Relaxed point defects in Hg2TeO5 (Pna21)

Each is one defect in a periodic cell, named by the atoms that it adds and removes. Nearby atoms may have rearranged, and its site needn't be the most stable one. Unless it was free, the lattice is the bulk crystal's, which may come from another functional.

One O vacancy (Hg16O39Te8, charge +2), loosely relaxed in r2SCAN:
63
Lattice="7.3801 -5.9144 0 7.3801 5.9144 0 0 0 10.0066" pbc="T T T"
Hg 7.469 -4.718 0.029
O 12.673 0.211 0.968
O 8.922 -3.305 1.171
O 5.332 0.272 1.171
O 8.868 2.486 1.267
Te 8.373 -1.581 1.458
O 10.14 -0.753 1.462
O 6.539 -2.213 1.63
Te 12.031 -1.437 1.628
Te 4.68 -1.436 1.68
O 2.797 -0.842 1.712
O 6.482 3.69 1.74
Te 8.347 4.314 1.754
O 4.146 -3.236 2.116
O 0.405 0.185 2.219
O 4.02 2.751 2.192
O 8.235 -0.769 3.166
O 12.166 -0.79 3.415
Hg 1.722 1.211 3.426
Hg 9.014 1.357 3.387
Hg 12.741 1.612 3.433
Hg 5.356 1.709 3.376
O 4.925 -0.952 3.505
O 8.598 3.79 3.56
O 6.752 1.002 4.728
O 10.465 2.01 4.849
O 2.849 2.171 4.819
O 6.683 -4.965 4.91
Hg 7.065 -1.458 4.866
Hg 3.529 -1.572 5.018
Hg 11.096 -1.53 5.121
Hg 7.325 4.627 5.123
O 2.077 -0.186 6.014
O 5.814 3.258 6.016
O 5.816 -2.666 6.076
O 9.521 -0.224 6.086
O 4.536 0.819 6.488
Te 2.681 1.496 6.65
Te 6.385 1.535 6.56
O 8.235 2.227 6.639
Te 6.402 -4.355 6.737
O 8.237 -3.663 6.736
Te 10.089 1.491 6.658
O 11.95 0.815 6.779
O 6.938 -0.24 7.077
O 10.665 3.276 7.143
O 10.668 -2.667 7.183
O 14.364 -0.206 7.284
Hg 9.273 -1.429 8.216
Hg 2.041 -1.54 8.388
Hg 12.985 -1.316 8.377
Hg 5.644 -1.229 8.368
O 6.062 1.964 8.406
O 2.51 0.91 8.47
O 9.803 1.029 8.504
O 6.197 -3.78 8.555
Hg 7.637 1.799 9.716
O 11.748 -2.101 9.829
O 4.353 -1.931 9.834
O 7.971 -0.764 9.83
Hg 11.314 1.617 9.937
O 8.069 4.819 9.916
Hg 3.962 1.498 9.956

One Hg vacancy (Hg15O40Te8, charge -2), loosely relaxed in r2SCAN:
63
Lattice="7.3801 -5.9144 0 7.3801 5.9144 0 0 0 10.0066" pbc="T T T"
Hg 7.467 1.443 0.078
Hg 7.39 -4.636 0.21
Hg 3.61 1.596 0.186
O 8.955 -3.091 0.844
O 12.627 0.27 1.034
O 5.245 0.275 1.061
O 8.956 2.697 1.136
O 6.532 -2.179 1.641
Te 8.386 -1.493 1.648
Te 4.695 -1.433 1.645
O 10.212 -0.714 1.627
Te 12.07 -1.421 1.675
O 2.849 -0.806 1.653
O 6.493 3.693 1.703
Te 8.364 4.426 1.7
O 4.163 -3.234 2.136
O 0.438 0.23 2.168
O 7.788 0.269 2.206
O 4.038 2.754 2.215
Hg 5.488 -4.267 3.383
Hg 9.115 1.339 3.404
O 8.637 -2.016 3.451
O 4.946 -0.97 3.483
O 12.251 -0.857 3.488
Hg 5.252 1.597 3.459
O 8.6 3.851 3.518
O 6.672 0.903 4.826
O 10.477 2.059 4.811
O 6.715 -4.944 4.896
Hg 10.791 -1.787 4.889
Hg 3.42 -1.49 4.913
O 3.05 1.951 4.911
Hg 7.237 -1.432 4.966
Hg 7.23 4.641 4.988
O 9.557 -0.232 5.951
O 5.827 3.204 6.034
O 5.835 -2.669 6.129
O 2.125 -0.298 6.153
Te 10.13 1.43 6.629
O 8.293 2.185 6.568
Te 6.432 -4.371 6.722
O 8.278 -3.723 6.729
O 4.618 0.737 6.746
O 11.978 0.784 6.701
Te 2.744 1.428 6.69
Te 6.431 1.523 6.652
O 14.352 -0.251 7.201
O 7.043 -0.236 7.173
O 10.684 3.191 7.178
O 10.671 -2.719 7.296
Hg 9.323 -1.655 8.447
Hg 13.022 -1.369 8.36
Hg 5.695 -1.306 8.364
O 9.847 0.886 8.441
Hg 9.361 4.26 8.377
O 6.211 -3.857 8.546
O 2.51 0.838 8.502
O 6.24 2.103 8.457
O 4.389 -2.013 9.821
O 8.041 4.881 9.834
O 11.762 -2.039 9.873
O 8.027 -0.822 9.851
Hg 11.147 1.602 10.003

One Hg vacancy (Hg15O40Te8, charge -1, atomic moments summing to 0.9 μB), loosely relaxed in r2SCAN:
63
Lattice="7.3801 -5.9144 0 7.3801 5.9144 0 0 0 10.0066" pbc="T T T"
Hg 11.079 1.624 0.011
Hg 7.394 1.38 0.095
Hg 3.578 1.595 0.217
Hg 7.322 -4.655 0.284
O 8.899 -3.164 0.856
O 12.629 0.272 0.99
O 5.234 0.269 1.061
O 8.94 2.691 1.089
O 6.525 -2.194 1.645
Te 4.689 -1.443 1.639
O 2.839 -0.806 1.633
O 10.208 -0.752 1.61
Te 8.371 -1.503 1.651
Te 12.075 -1.431 1.656
O 6.505 3.706 1.694
Te 8.377 4.401 1.672
O 4.147 -3.246 2.129
O 0.453 0.249 2.148
O 7.794 0.273 2.191
O 4.041 2.74 2.196
Hg 5.431 -4.238 3.446
O 8.632 -2.022 3.448
Hg 9.106 1.332 3.42
O 4.938 -0.987 3.477
O 12.255 -0.853 3.461
Hg 5.228 1.574 3.473
O 8.594 3.899 3.497
O 6.683 0.899 4.821
O 10.477 2.073 4.809
O 6.709 -4.941 4.903
Hg 10.806 -1.782 4.893
Hg 3.425 -1.463 4.926
O 3.071 1.95 4.903
Hg 7.254 -1.427 4.989
Hg 7.195 4.637 4.985
O 9.582 -0.223 5.946
O 5.83 3.202 6.021
O 5.866 -2.671 6.172
O 2.132 -0.288 6.164
O 8.307 2.197 6.549
Te 10.141 1.442 6.634
Te 6.455 1.526 6.648
Te 6.466 -4.377 6.742
O 8.305 -3.724 6.723
O 4.64 0.739 6.745
O 11.999 0.807 6.735
Te 2.774 1.436 6.691
O 14.368 -0.255 7.216
O 7.061 -0.233 7.182
O 10.69 3.199 7.192
O 10.691 -2.705 7.281
Hg 13.002 -1.381 8.333
Hg 9.331 -1.639 8.417
Hg 5.687 -1.295 8.359
O 9.838 0.878 8.438
O 6.275 2.13 8.445
Hg 9.352 4.303 8.353
O 2.537 0.849 8.505
O 6.287 -3.85 8.586
O 4.392 -2.018 9.819
O 8.026 4.917 9.838
O 11.76 -2.046 9.865
O 8.033 -0.865 9.852

One Te vacancy (Hg16O40Te7, charge -6), loosely relaxed in r2SCAN:
63
Lattice="7.3801 -5.9144 0 7.3801 5.9144 0 0 0 10.0066" pbc="T T T"
Hg 7.73 0.93 0.137
Hg 11.045 1.467 0.215
Hg 3.71 1.423 0.261
O 9.305 -3.504 0.817
O 5.266 0.051 0.839
O 8.86 2.829 0.835
O 12.85 0.336 1.015
O 6.288 -2.507 1.707
Te 4.654 -1.597 1.65
Te 12.052 -1.256 1.734
O 2.829 -0.773 1.654
O 10.39 -0.404 1.698
O 6.505 3.822 1.705
Te 8.352 4.471 1.657
O 11.22 2.702 2.336
O 0.469 0.224 2.402
O 7.512 0.574 2.375
O 4.109 2.95 2.454
Hg 5.727 1.648 2.954
Hg 8.789 -3.837 3.054
Hg 5.584 -4.273 3.207
O 4.887 -0.869 3.415
O 8.599 3.781 3.444
Hg 9.117 1.19 3.456
O 12.397 -0.735 3.574
O 8.858 -1.897 3.816
Hg 3.437 -1.577 4.85
O 6.762 -4.976 4.865
Hg 10.898 -1.747 4.929
Hg 7.238 -1.236 4.948
O 6.629 1.016 4.928
O 3.045 1.864 4.873
O 10.427 2.037 4.88
Hg 7.194 4.547 4.922
O 5.793 -2.724 6.033
O 2.086 -0.362 6.037
O 9.531 -0.219 6.028
O 5.806 3.274 6.138
Te 6.376 -4.405 6.647
O 11.949 0.735 6.645
Te 2.711 1.357 6.648
O 8.231 -3.773 6.725
Te 10.097 1.426 6.692
Te 6.382 1.543 6.724
O 8.278 2.216 6.687
O 4.571 0.74 6.762
O 6.931 -0.25 7.149
O 10.641 -2.776 7.234
O 14.33 -0.261 7.186
O 10.658 3.173 7.255
O 2.481 0.76 8.405
O 6.043 -3.942 8.474
Hg 9.298 -1.757 8.457
Hg 5.675 -1.379 8.453
O 9.878 0.831 8.484
O 6.284 2.053 8.541
Hg 9.317 4.264 8.461
Hg 5.72 4.577 8.492
O 7.762 -1.162 9.621
Hg 7.612 -4.04 9.844
O 4.235 -2.167 9.834
O 8.04 5.155 9.88
O 11.797 -2.01 9.954

One Te vacancy (Hg16O40Te7, charge -5, atomic moments summing to 0.9 μB), loosely relaxed in r2SCAN:
63
Lattice="7.3801 -5.9144 0 7.3801 5.9144 0 0 0 10.0066" pbc="T T T"
Hg 7.686 1.021 0.118
Hg 11.104 1.447 0.15
Hg 3.678 1.464 0.287
O 9.247 -3.429 0.85
O 5.248 0.086 0.856
O 8.869 2.811 0.867
O 12.861 0.33 1.025
Te 4.661 -1.589 1.631
O 2.829 -0.778 1.637
O 6.307 -2.48 1.683
Te 12.056 -1.26 1.742
O 10.394 -0.413 1.676
O 6.513 3.817 1.728
Te 8.356 4.471 1.662
O 7.55 0.576 2.32
O 11.24 2.683 2.283
O 0.48 0.248 2.374
O 4.12 2.93 2.448
Hg 5.738 1.631 2.977
Hg 8.804 -3.871 3.098
Hg 5.545 -4.259 3.231
O 4.886 -0.895 3.41
Hg 9.173 1.189 3.403
O 8.609 3.801 3.454
O 12.39 -0.74 3.581
O 8.877 -1.911 3.789
O 6.767 -4.946 4.858
Hg 3.425 -1.557 4.851
Hg 7.244 -1.293 4.931
O 6.609 0.931 4.913
O 3.031 1.879 4.911
O 10.447 2.031 4.86
Hg 7.192 4.559 4.923
Hg 10.914 -1.749 4.956
O 9.532 -0.233 6.022
O 5.797 -2.714 6.065
O 2.098 -0.357 6.075
O 5.802 3.233 6.105
O 8.273 2.202 6.62
Te 6.375 -4.408 6.656
O 11.942 0.734 6.651
Te 2.708 1.36 6.689
Te 10.09 1.422 6.67
Te 6.399 1.522 6.701
O 8.227 -3.777 6.762
O 4.579 0.748 6.806
O 6.951 -0.267 7.17
O 14.315 -0.28 7.162
O 10.641 3.168 7.242
O 10.638 -2.771 7.282
Hg 5.618 -1.365 8.4
O 2.48 0.766 8.449
O 6.028 -3.968 8.486
Hg 9.293 -1.738 8.479
O 9.833 0.848 8.479
O 6.348 2.055 8.527
Hg 9.308 4.262 8.451
Hg 5.716 4.58 8.491
O 7.747 -1.112 9.643
O 4.244 -2.15 9.81
Hg 7.571 -4.052 9.878
O 8.028 5.13 9.878
O 11.812 -2.026 9.959

One interstitial O atom (Hg16O41Te8, charge -2), loosely relaxed in r2SCAN:
65
Lattice="7.3801 -5.9144 0 7.3801 5.9144 0 0 0 10.0066" pbc="T T T"
Hg 3.666 1.767 0.016
Hg 7.283 -4.662 0.085
Hg 7.333 1.328 0.143
Hg 11.087 1.593 0.193
O 8.982 2.673 0.936
O 8.763 -3.371 1.041
O 10.045 -0.986 1.116
O 5.181 0.297 1.06
O 12.681 0.266 1.091
O 6.533 3.677 1.441
Te 8.291 -1.599 1.558
O 6.425 -2.211 1.682
Te 4.634 -1.384 1.701
O 2.778 -0.765 1.716
Te 8.34 4.312 1.669
Te 11.977 -1.382 1.832
O 7.774 0.194 2.1
O 3.938 2.711 2.095
O 4.059 -3.137 2.272
O 0.371 0.12 2.306
O 11.134 -0.115 3.14
Hg 9.212 1.255 3.306
Hg 5.398 -4.324 3.427
O 8.594 -2.082 3.381
Hg 1.739 1.306 3.369
Hg 5.395 1.671 3.36
O 8.606 3.655 3.435
O 4.911 -0.807 3.505
O 5.462 4.114 3.629
O 6.771 -5.033 4.847
O 6.83 1.04 4.85
O 3.029 2.074 4.819
Hg 7.43 -1.292 5.004
O 10.372 2.056 4.954
Hg 3.712 -1.68 5.09
Hg 11.25 -1.48 5.113
Hg 7.417 4.5 5.068
O 5.882 -2.73 5.946
O 2.181 -0.268 5.972
O 9.598 -0.311 6.079
O 5.964 3.254 6.261
O 4.623 0.751 6.513
Te 6.458 -4.391 6.649
O 12.019 0.734 6.637
Te 2.771 1.419 6.618
O 8.313 -3.729 6.665
Te 10.147 1.386 6.73
Te 6.451 1.492 6.69
O 8.318 2.116 6.849
O 6.975 -0.333 7.103
O 10.731 -2.754 7.219
O 14.443 -0.215 7.231
O 10.747 3.149 7.29
O 6.17 -3.795 8.431
Hg 9.396 -1.666 8.421
Hg 2.057 -1.643 8.446
Hg 5.669 -1.361 8.399
O 2.615 0.796 8.415
O 9.993 0.767 8.519
O 6.091 1.863 8.517
Hg 5.777 4.604 8.474
O 7.845 -1.108 9.73
O 4.333 -2.006 9.884
O 11.867 -1.988 9.885
O 8.147 5.03 9.87

One interstitial O atom (Hg16O41Te8, charge -1, atomic moments summing to 0.9 μB), loosely relaxed in r2SCAN:
65
Lattice="7.3801 -5.9144 0 7.3801 5.9144 0 0 0 10.0066" pbc="T T T"
Hg 3.737 1.715 0.002
Hg 7.374 -4.654 0.057
Hg 7.411 1.34 0.097
Hg 11.116 1.571 0.148
O 8.844 -3.32 1.011
O 5.221 0.275 1.031
O 8.994 2.667 0.99
O 10.087 -0.902 1.207
O 12.656 0.266 1.184
O 6.545 3.654 1.5
Te 8.32 -1.584 1.574
O 6.456 -2.211 1.657
Te 4.658 -1.405 1.669
O 2.803 -0.781 1.68
Te 8.358 4.323 1.677
Te 12.01 -1.409 1.807
O 7.802 0.21 2.126
O 4.003 2.702 2.144
O 4.088 -3.173 2.239
O 0.408 0.166 2.242
O 11.104 -0.339 3.262
Hg 5.426 -4.275 3.416
O 8.581 -2.105 3.39
Hg 1.738 1.32 3.367
Hg 9.13 1.264 3.379
Hg 5.385 1.635 3.37
O 4.917 -0.843 3.479
O 8.627 3.725 3.462
O 5.519 4.319 3.591
O 6.722 -5.024 4.844
O 6.777 1.015 4.831
O 3.034 2.057 4.827
O 10.367 2.032 4.909
Hg 3.678 -1.677 5.047
Hg 7.403 -1.321 5.01
Hg 7.465 4.516 5.121
Hg 11.255 -1.548 5.188
O 5.858 -2.714 5.998
O 2.171 -0.281 5.986
O 9.562 -0.302 6.081
O 5.911 3.246 6.192
O 8.288 -3.741 6.642
O 4.596 0.754 6.557
Te 2.738 1.411 6.625
Te 6.426 -4.392 6.654
O 11.983 0.74 6.65
Te 10.111 1.39 6.712
Te 6.421 1.498 6.677
O 8.286 2.142 6.765
O 6.962 -0.312 7.106
O 10.702 -2.749 7.215
O 14.41 -0.233 7.21
O 10.712 3.157 7.239
Hg 2.054 -1.645 8.434
Hg 9.362 -1.647 8.394
Hg 5.669 -1.367 8.383
O 2.558 0.82 8.429
O 6.176 -3.831 8.457
O 9.925 0.818 8.517
O 6.114 1.917 8.505
Hg 5.771 4.586 8.466
O 7.881 -1.054 9.752
O 4.344 -2.033 9.859
O 11.86 -2.006 9.894
O 8.119 4.987 9.858

One interstitial Hg atom (Hg17O40Te8, charge +2), loosely relaxed in r2SCAN:
65
Lattice="7.3801 -5.9144 0 7.3801 5.9144 0 0 0 10.0066" pbc="T T T"
Hg 3.496 1.727 0.126
O 5.133 0.148 0.698
O 8.868 -3.148 0.92
O 12.634 0.288 1.122
O 8.822 2.656 1.203
Hg 6.383 1.724 1.367
O 6.439 -2.187 1.578
Te 4.613 -1.457 1.619
O 2.79 -0.724 1.574
Te 8.284 -1.513 1.659
Te 11.928 -1.345 1.746
O 10.102 -0.689 1.661
Te 8.377 4.444 1.702
O 6.453 3.825 1.813
O 0.393 0.306 2.117
O 4.042 -3.171 2.224
O 3.987 2.762 2.249
O 7.698 0.165 2.391
Hg 8.952 -4.521 3.447
Hg 5.402 -4.224 3.407
O 8.527 -2.151 3.435
O 4.868 -0.752 3.368
Hg 9.156 1.33 3.356
O 12.177 -0.816 3.538
O 8.652 3.977 3.515
Hg 5.007 1.695 3.801
O 6.749 -4.959 4.812
O 10.429 2.112 4.781
O 6.638 0.977 4.899
O 2.947 2.035 4.908
Hg 3.62 -1.535 4.994
Hg 7.31 -1.285 5.032
Hg 7.305 4.547 5.092
Hg 11.006 -1.584 5.188
O 9.457 -0.187 5.924
O 5.815 -2.671 5.989
O 2.13 -0.28 6.08
O 5.777 3.247 6.079
O 11.957 0.766 6.547
Te 6.389 -4.358 6.624
Te 10.126 1.457 6.561
O 8.241 -3.707 6.686
O 4.538 0.803 6.735
Te 2.66 1.413 6.732
Te 6.374 1.554 6.715
O 8.273 2.199 6.689
O 6.969 -0.208 7.239
O 14.321 -0.22 7.192
O 10.685 3.193 7.174
O 10.617 -2.733 7.291
O 6.139 -3.818 8.448
Hg 5.622 -1.303 8.401
Hg 13.021 -1.299 8.429
O 10.05 0.784 8.378
Hg 9.372 4.314 8.37
Hg 9.262 -1.687 8.459
O 2.393 0.825 8.524
O 6.256 2.133 8.532
Hg 8.23 1.523 9.326
O 4.262 -2.089 9.809
O 11.752 -2.006 9.937
O 8.024 -0.79 9.873
Hg 11.47 1.595 9.869
O 7.992 4.88 9.858
Hg 7.448 -4.641 9.966

One interstitial Te atom (Hg16O40Te9, charge +4), loosely relaxed in r2SCAN:
65
Lattice="7.3801 -5.9144 0 7.3801 5.9144 0 0 0 10.0066" pbc="T T T"
Hg 7.46 -4.664 0.035
Hg 11.235 1.699 0.041
Hg 7.499 1.549 0.131
O 8.923 -2.909 0.76
O 12.657 0.169 0.878
O 10.108 -0.767 1.168
O 5.291 0.247 1.198
O 8.962 2.705 1.206
Te 12.081 -1.428 1.658
O 2.773 -0.718 1.68
Te 8.346 4.417 1.744
O 6.421 -2.182 1.808
Te 4.57 -1.437 1.754
Te 8.175 -1.424 1.795
O 6.489 3.744 1.818
O 7.77 -5.591 2.149
O 4.078 2.784 2.214
O 4.042 -3.203 2.274
O 7.791 0.322 2.391
O 11.868 -0.627 3.35
Hg 5.358 -4.263 3.472
O 8.594 -2.117 3.477
Hg 1.698 1.255 3.456
Hg 5.42 1.71 3.468
O 4.738 -0.83 3.559
Hg 9.155 1.411 3.57
O 8.629 3.934 3.565
Hg 6.683 -1.391 4.515
O 3.133 1.712 4.836
O 6.678 -5.003 4.867
O 6.733 0.897 4.93
Hg 11.381 -1.768 5.025
O 10.488 2.175 5.035
Hg 3.427 -1.554 5.171
Hg 7.542 4.631 5.244
O 9.628 -0.122 5.742
O 5.836 -2.684 6.135
O 6.021 3.198 6.125
O 8.334 -3.843 6.546
Hg 8.51 -1.726 6.524
O 2.289 -0.356 6.544
Te 6.398 -4.416 6.687
O 12.014 0.657 6.716
Te 2.879 1.441 6.721
O 4.678 0.734 6.821
Te 10.193 1.344 6.768
Te 6.505 1.496 6.767
O 10.774 -2.625 6.912
O 8.382 2.099 6.896
O 14.448 -0.226 7.23
O 7.056 -0.23 7.401
O 10.782 2.921 7.624
Hg 5.736 4.461 8.311
Hg 5.652 -1.384 8.443
O 6.281 -3.792 8.482
Hg 9.332 4.109 8.546
O 10.058 0.417 8.565
O 2.463 1.496 8.594
O 6.175 2.077 8.563
Te 9.715 -1.568 9.309
O 11.672 -2.087 9.779
O 4.331 -2.004 9.938
Hg 3.951 1.132 9.925
O 8.007 4.908 9.898
O 7.933 -0.777 9.962

O in place of one Hg atom (Hg15O41Te8, charge +2), loosely relaxed in r2SCAN:
64
Lattice="7.3801 -5.9144 0 7.3801 5.9144 0 0 0 10.0066" pbc="T T T"
Hg 11.041 1.637 0.078
Hg 3.622 1.557 0.223
Hg 7.232 -4.734 0.383
O 8.89 -3.268 0.813
O 12.607 0.199 0.899
O 5.292 0.23 1.082
O 8.886 2.539 1.15
Te 8.383 -1.597 1.555
Te 12.086 -1.501 1.639
O 2.844 -0.882 1.643
O 6.495 3.626 1.649
O 6.569 -2.304 1.662
Te 4.716 -1.48 1.661
O 10.199 -0.854 1.686
Te 8.384 4.319 1.696
O 4.168 -3.286 2.15
O 0.414 0.165 2.176
O 4.056 2.669 2.184
O 7.81 -0.069 2.492
Hg 5.399 1.539 3.326
O 12.326 -0.87 3.414
Hg 9.148 1.274 3.424
Hg 5.418 -4.244 3.509
O 4.986 -1.012 3.494
O 8.61 3.787 3.5
O 8.727 -2.294 3.624
O 9.002 -3.706 3.925
O 2.821 2.133 4.612
O 6.805 0.97 4.762
O 10.49 2.013 4.861
O 6.638 -4.965 4.995
Hg 3.51 -1.558 4.964
Hg 7.38 4.744 4.999
Hg 7.213 -1.305 5.053
Hg 11.195 -1.448 5.155
O 5.88 3.309 5.909
O 2.105 -0.208 6.009
O 9.549 -0.242 6.072
O 5.889 -2.681 6.22
O 4.538 0.923 6.254
Te 6.399 1.61 6.554
O 8.264 2.237 6.626
Te 2.707 1.436 6.688
Te 10.098 1.478 6.691
Te 6.43 -4.388 6.832
O 8.296 -3.722 6.762
O 11.957 0.806 6.854
O 10.667 -2.696 7.123
O 6.9 -0.176 7.126
O 10.676 3.256 7.169
O 14.391 -0.241 7.302
Hg 9.321 -1.542 8.31
Hg 13.029 -1.373 8.407
Hg 5.653 -1.257 8.386
O 2.728 0.769 8.446
O 6.039 2.063 8.365
Hg 9.37 4.294 8.39
O 9.771 0.956 8.503
O 6.327 -3.82 8.669
O 11.702 -2.086 9.844
O 4.421 -2.04 9.844
O 8.053 -0.821 9.854
Hg 7.452 1.503 9.884
O 8.05 4.854 9.87

O in place of one Hg atom (Hg15O41Te8, charge -2), loosely relaxed in r2SCAN:
64
Lattice="7.3801 -5.9144 0 7.3801 5.9144 0 0 0 10.0066" pbc="T T T"
Hg 7.421 1.336 0.038
Hg 7.522 -4.583 0.065
Hg 3.673 1.628 0.146
O 8.99 -3.134 0.92
O 5.261 0.277 1.032
O 12.721 0.273 1.013
O 8.983 2.643 1
Te 4.708 -1.428 1.641
O 2.848 -0.817 1.574
O 10.232 -0.697 1.592
O 6.547 -2.183 1.694
Te 8.409 -1.509 1.665
Te 12.092 -1.396 1.666
O 6.523 3.703 1.704
Te 8.424 4.306 1.66
O 4.133 -3.208 2.144
O 7.796 0.271 2.167
O 4.069 2.78 2.206
O 0.422 0.254 2.269
O 1.228 0.742 3.276
Hg 5.398 -4.225 3.437
Hg 9.094 1.279 3.438
O 8.704 -1.917 3.485
O 4.919 -0.923 3.471
O 12.266 -0.819 3.47
Hg 5.241 1.623 3.479
O 8.632 3.761 3.482
O 6.667 0.897 4.831
O 10.452 2.033 4.831
O 6.626 -4.941 4.913
Hg 10.859 -1.741 4.916
Hg 3.435 -1.514 4.925
O 3.074 1.991 4.917
Hg 7.238 -1.456 4.969
Hg 7.347 4.685 5.012
O 9.542 -0.245 5.991
O 5.86 3.234 5.997
O 5.805 -2.638 6.116
O 2.135 -0.29 6.159
Te 6.422 1.546 6.645
O 8.287 2.201 6.579
Te 6.399 -4.35 6.719
O 8.258 -3.699 6.713
O 11.955 0.781 6.728
Te 10.108 1.426 6.659
Te 2.736 1.453 6.678
O 4.609 0.759 6.764
O 7.038 -0.202 7.195
O 14.37 -0.213 7.221
O 10.675 3.189 7.192
O 10.687 -2.704 7.289
Hg 9.343 -1.631 8.429
Hg 5.677 -1.282 8.354
Hg 13.039 -1.349 8.357
O 6.239 2.148 8.45
Hg 9.347 4.317 8.353
O 6.165 -3.826 8.531
O 2.477 0.887 8.504
O 9.829 0.889 8.473
O 4.418 -2.027 9.824
O 11.774 -2.02 9.866
O 8.021 -0.898 9.854
O 8.032 4.945 9.855
Hg 11.217 1.584 9.985

O in place of one Hg atom (Hg15O41Te8, charge +1, atomic moments summing to 0.9 μB), loosely relaxed in r2SCAN:
64
Lattice="7.3801 -5.9144 0 7.3801 5.9144 0 0 0 10.0066" pbc="T T T"
Hg 11.093 1.602 0.066
Hg 3.679 1.549 0.158
Hg 7.287 -4.725 0.338
O 8.933 -3.245 0.821
O 12.631 0.22 0.991
O 5.311 0.218 1.084
O 8.901 2.542 1.147
Te 8.407 -1.609 1.584
O 2.855 -0.888 1.646
O 6.579 -2.307 1.658
Te 4.728 -1.484 1.659
Te 12.094 -1.495 1.655
O 10.21 -0.839 1.698
O 6.511 3.633 1.658
Te 8.395 4.318 1.702
O 4.167 -3.28 2.151
O 0.439 0.159 2.185
O 4.074 2.675 2.17
O 7.812 -0.086 2.521
Hg 5.389 1.549 3.332
O 12.331 -0.895 3.444
Hg 9.145 1.272 3.429
Hg 5.428 -4.265 3.477
O 4.99 -1.015 3.495
O 8.62 3.781 3.508
O 8.734 -2.302 3.622
O 9.032 -3.732 3.887
O 2.845 2.11 4.617
O 6.782 0.974 4.773
O 10.478 2.018 4.865
O 6.62 -4.983 4.984
Hg 3.5 -1.551 4.956
Hg 7.186 -1.324 5.013
Hg 7.356 4.725 5
Hg 11.16 -1.462 5.152
O 5.863 3.305 5.947
O 2.089 -0.21 5.993
O 9.531 -0.235 6.082
O 5.84 -2.681 6.178
O 4.524 0.914 6.292
Te 6.383 1.599 6.569
O 8.249 2.234 6.638
O 8.267 -3.702 6.728
Te 2.677 1.452 6.655
Te 10.083 1.478 6.694
Te 6.406 -4.37 6.808
O 11.938 0.806 6.845
O 10.644 -2.685 7.129
O 6.899 -0.184 7.129
O 10.662 3.256 7.167
O 14.382 -0.221 7.297
Hg 9.316 -1.555 8.34
Hg 5.656 -1.269 8.383
Hg 13.035 -1.341 8.413
O 2.651 0.804 8.422
O 6.033 2.053 8.386
Hg 9.377 4.31 8.389
O 9.767 0.97 8.511
O 6.305 -3.81 8.638
O 11.722 -2.055 9.846
O 4.421 -2.047 9.841
O 8.072 -0.81 9.884
Hg 7.473 1.507 9.88
O 8.06 4.858 9.875

O in place of one Hg atom (Hg15O41Te8, charge -1, atomic moments summing to 0.8 μB), loosely relaxed in r2SCAN:
64
Lattice="7.3801 -5.9144 0 7.3801 5.9144 0 0 0 10.0066" pbc="T T T"
Hg 7.439 1.332 0.058
Hg 3.773 1.618 0.092
O 9.015 -3.167 0.988
O 5.275 0.252 1.049
O 8.987 2.7 0.977
O 12.738 0.273 1.061
O 2.854 -0.793 1.606
O 10.234 -0.719 1.596
O 6.553 -2.19 1.704
Te 8.409 -1.51 1.67
Te 4.711 -1.446 1.654
Te 12.095 -1.397 1.676
O 6.552 3.747 1.716
Te 8.435 4.341 1.66
O 4.127 -3.218 2.156
O 7.821 0.293 2.151
O 4.11 2.756 2.177
O 0.501 0.373 2.264
O 1.319 0.859 3.211
Hg 5.407 -4.255 3.417
Hg 9.102 1.279 3.441
O 8.692 -1.893 3.495
O 4.922 -0.943 3.484
O 12.263 -0.86 3.492
Hg 5.245 1.613 3.487
O 8.635 3.853 3.491
O 10.413 2.067 4.839
O 6.664 -5.01 4.867
Hg 10.812 -1.735 4.923
Hg 3.421 -1.478 4.936
O 6.651 0.896 4.855
O 3.063 1.978 4.907
Hg 7.204 -1.453 4.965
Hg 7.229 4.543 5.011
O 9.513 -0.23 5.996
O 5.786 -2.696 6.06
O 5.803 3.199 6.056
O 2.114 -0.289 6.175
O 8.258 2.194 6.621
Te 6.386 -4.395 6.663
O 8.234 -3.724 6.712
O 11.939 0.766 6.667
Te 10.092 1.436 6.662
Te 2.72 1.453 6.671
Te 6.404 1.514 6.681
O 4.585 0.746 6.789
O 7.01 -0.247 7.201
O 14.353 -0.249 7.196
O 10.652 3.196 7.212
O 10.663 -2.699 7.269
Hg 9.348 -1.607 8.412
Hg 5.66 -1.316 8.368
Hg 13.037 -1.328 8.374
Hg 9.347 4.326 8.395
O 6.112 -3.889 8.486
O 2.463 0.921 8.519
O 9.848 0.887 8.479
O 6.22 2.106 8.489
O 4.405 -2.047 9.84
Hg 7.671 -4.422 9.86
O 11.789 -2.011 9.867
O 8.026 -0.928 9.858
O 8.053 5.06 9.896
Hg 11.258 1.541 9.983
